Relaxed structures from a DFT study of the gas-phase reaction WF6 + Si(OH)(NH2)3 → W(OSi(NH2)3)F5 + HF; second reactant: a molecular model of a silanol on nitride, surface modeled: silicon nitride

They can include metastable forms and fragments. Learned potentials proposed many of the starting structures.

A free molecule (5 F, 6 H, 3 N, 1 O, 1 Si and 1 W atoms, singlet), relaxed in ωB97X-D3(BJ):
17
pbc="F F F"
W -1.864 -0.187 1.253
F -2.193 -1.404 -0.119
F -1.648 0.969 2.674
F -0.712 -1.405 2.067
F -3.099 0.973 0.524
F -3.233 -1.045 2.178
N 1.934 -0.49 0.519
H 2.896 -0.699 0.308
H 1.555 -1.102 1.226
Si 0.921 0.259 -0.62
N 0.254 -0.513 -1.979
H -0.541 -1.128 -1.888
H 0.816 -0.731 -2.786
N 1.707 1.651 -1.162
H 1.373 2.173 -1.955
H 2.312 2.186 -0.56
O -0.48 0.494 0.319

The products' complex (6 F, 7 H, 3 N, 1 O, 1 Si and 1 W atoms, singlet), relaxed in ωB97X-D3(BJ):
19
pbc="F F F"
W -1.473 1.904 0.429
F -1.43 3.057 -1.006
F -2.379 3.181 1.426
F 0.092 2.67 1.092
F -1.574 0.817 1.942
F -3.079 1.235 -0.167
F -1.059 -3.254 -0.667
N 1.076 -1.383 -1.727
H 1.529 -1.015 -2.547
H 0.501 -2.194 -1.909
Si 0.814 -0.453 -0.354
N 2.136 0.564 -0.085
H 2.059 1.428 0.429
H 3.087 0.267 -0.227
N 0.238 -1.544 0.874
H 0.942 -2.139 1.294
H -0.316 -1.12 1.611
O -0.486 0.631 -0.398
H -0.678 -2.652 -0.012
